Relaxed point defects in In2GeSe (I-42d)

Each is one defect in a periodic cell, named by the atoms that it adds and removes. Nearby atoms may have rearranged, and its site needn't be the most stable one. Unless it was free, the lattice is the bulk crystal's, which may come from another functional.

One Ge vacancy (Ge15In32Se16), relaxed in r2SCAN+rVV10:
63
Lattice="-12.2431 0 0 0 -12.2431 0 18.3646 18.3646 12.4583" pbc="T T T"
Ge -6.122 -6.122 0
Ge 0 -6.122 0.001
Se -3.094 -9.176 0.052
Se -9.149 -3.067 0.052
In -1.193 -1.404 1.087
In 1.193 1.404 1.087
In -7.523 -7.669 1.565
In -1.404 -7.648 1.568
In -4.72 -4.574 1.565
In 1.404 -4.595 1.568
In -7.525 -1.494 1.595
In -4.718 1.494 1.595
Ge -0.017 -2.927 2.988
Se -2.965 -0.069 3.003
Se 2.965 0.069 3.003
Ge 0.017 2.927 2.988
Se -3.056 -6.105 3.123
Se 3.056 -6.138 3.123
Ge -6.106 -3.036 3.131
Ge -6.137 3.036 3.131
In -1.512 -4.382 4.623
In 1.552 -1.626 4.603
In -1.552 1.626 4.603
In 1.512 4.382 4.623
In 4.607 -4.469 4.671
In -4.539 -1.644 4.67
In 4.539 1.644 4.67
In -4.607 4.469 4.671
Ge 3.046 -3.068 6.2
Se 0 0 6.21
Se 6.122 0 6.229
Ge -3.046 3.068 6.2
Se 0 6.122 6.229
Se 6.122 6.122 6.248
Ge 3.054 3.075 6.258
Ge 9.189 9.168 6.258
In 1.653 1.515 7.788
In 7.766 1.582 7.788
In 10.504 4.609 7.835
In 1.739 7.634 7.835
In 4.478 10.661 7.788
In 10.59 10.728 7.788
In 4.495 4.569 7.855
In 7.748 7.674 7.855
Se 12.227 3.065 9.335
Se 12.259 9.178 9.335
Ge 3.085 12.228 9.327
Ge 9.158 12.258 9.327
Se 6.19 3.156 9.456
Ge 3.195 6.139 9.471
Ge 9.048 6.104 9.471
Se 6.053 9.087 9.456
In 13.77 4.717 10.89
In 10.716 7.526 10.89
In 7.615 10.839 10.863
In 13.79 10.841 10.893
In 4.628 13.647 10.863
In 10.696 13.645 10.893
In 7.525 4.928 11.372
In 4.718 7.315 11.372
Se 9.189 9.216 12.407
Se 15.297 15.271 12.407
Ge 12.243 6.122 12.457
